Relaxed structures: Si0.25Ge0.75/Si0.90625Ge0.09375 on Si0.90625Ge0.09375(001)

Each layer is strained to the substrate's lattice, and an alloy is one quasirandom cell.

Bulk Si0.25Ge0.75, strained in its (001) plane (24 Ge and 8 Si atoms), relaxed in r2SCAN+rVV10:
32
Lattice="7.7103 0 0 0 7.7103 0 0 0 11.3798" pbc="T T T"
Ge 3.864 3.889 0.69
Ge 7.703 3.86 0.716
Ge 3.86 7.676 0.684
Ge 7.707 7.707 0.712
Ge 1.931 3.858 2.134
Ge 1.936 7.709 2.139
Ge 5.78 3.881 2.162
Ge 5.775 7.686 2.169
Ge 1.953 1.932 3.592
Ge 5.758 1.936 3.597
Ge 1.923 5.78 3.573
Si 5.787 5.775 3.578
Ge 7.709 1.931 5.037
Si 3.856 1.957 5.012
Ge 3.877 5.751 4.981
Ge 7.687 5.779 5.006
Ge 3.862 0.017 6.378
Si 3.838 3.839 6.401
Si 0.015 3.868 6.428
Si 7.702 7.697 6.408
Si 1.934 3.862 7.775
Ge 5.775 3.882 7.802
Ge 1.909 7.704 7.796
Ge 5.8 7.681 7.824
Ge 5.785 1.931 9.227
Ge 1.925 1.958 9.204
Ge 1.955 5.753 9.223
Si 5.758 5.777 9.244
Si 3.876 5.779 10.631
Ge 7.689 5.776 10.634
Ge 0 1.935 10.661
Ge 3.855 1.931 10.658

A superlattice of the two layers (41 Ge and 55 Si atoms), relaxed in r2SCAN:
96
Lattice="7.7103 0 0 0 7.7103 0 0 0 33.4154" pbc="T T T"
Ge 7.702 0.003 0.701
Ge 3.863 3.859 0.686
Ge 7.703 3.853 0.687
Ge 3.864 7.708 0.689
Ge 1.932 0.009 2.138
Ge 1.925 3.848 2.128
Ge 5.785 3.877 2.153
Ge 5.779 7.69 2.172
Ge 1.95 1.934 3.599
Ge 5.761 1.939 3.6
Ge 1.922 5.779 3.561
Si 5.788 5.773 3.572
Ge 7.709 1.932 5.043
Si 3.857 1.959 5.011
Ge 3.877 5.75 4.975
Ge 7.687 5.778 5.002
Ge 3.864 0.016 6.374
Si 3.838 3.841 6.399
Si 0.016 3.87 6.428
Si 7.701 7.695 6.407
Si 1.935 3.863 7.772
Ge 5.775 3.883 7.8
Ge 1.91 7.704 7.794
Ge 5.8 7.679 7.824
Ge 5.786 1.932 9.226
Ge 1.925 1.96 9.201
Ge 1.955 5.751 9.222
Si 5.758 5.776 9.244
Si 3.877 5.777 10.628
Ge 7.689 5.774 10.635
Ge 0.002 1.937 10.663
Ge 3.854 1.932 10.656
Ge 3.864 3.891 12.071
Ge 7.703 3.86 12.105
Ge 3.859 7.673 12.06
Ge 7.708 7.705 12.091
Ge 1.937 3.861 13.523
Ge 1.939 7.705 13.521
Ge 5.773 7.684 13.543
Ge 5.775 3.882 13.553
Ge 1.963 1.927 14.973
Ge 5.749 1.925 14.978
Ge 1.929 5.784 14.967
Si 5.78 5.785 14.964
Ge 0 1.926 16.4
Si 3.856 1.927 16.409
Ge 3.884 5.78 16.39
Ge 7.681 5.784 16.39
Si 3.862 0.02 17.772
Si 3.86 3.833 17.775
Si 7.705 3.857 17.793
Si 7.703 7.708 17.793
Si 1.934 0 19.116
Si 5.776 0.004 19.139
Si 1.932 3.854 19.127
Si 5.778 3.85 19.14
Si 1.928 1.921 20.476
Si 5.782 1.927 20.495
Si 1.932 5.788 20.469
Si 5.778 5.783 20.488
Si 0.006 1.923 21.833
Si 3.849 1.923 21.841
Si 0.009 5.786 21.827
Si 3.845 5.786 21.834
Si 0.006 -0.001 23.19
Si 0.03 3.854 23.169
Si 3.825 3.858 23.178
Si 3.849 7.706 23.2
Ge 5.787 3.877 24.535
Si 5.787 7.69 24.537
Si 1.923 0.003 24.559
Si 1.923 3.852 24.558
Si 1.926 1.927 25.923
Ge 5.783 1.902 25.947
Si 1.904 5.783 25.901
Si 5.807 5.807 25.923
Si 0.03 1.925 27.309
Si 3.824 1.925 27.311
Si 0.006 5.788 27.286
Ge 3.85 5.787 27.288
Si 0.005 3.86 28.647
Si 3.844 0.02 28.676
Si 3.85 3.836 28.669
Si 0.01 7.708 28.654
Si 1.923 0.001 30.025
Si 5.787 0.005 30.002
Si 1.922 3.855 30.017
Si 5.788 3.852 30.003
Si 1.922 1.929 31.376
Si 5.788 1.927 31.358
Si 1.924 5.782 31.37
Si 5.786 5.784 31.351
Si 3.864 1.928 32.708
Si 7.701 1.926 32.715
Si 3.86 5.783 32.702
Si 7.705 5.786 32.714
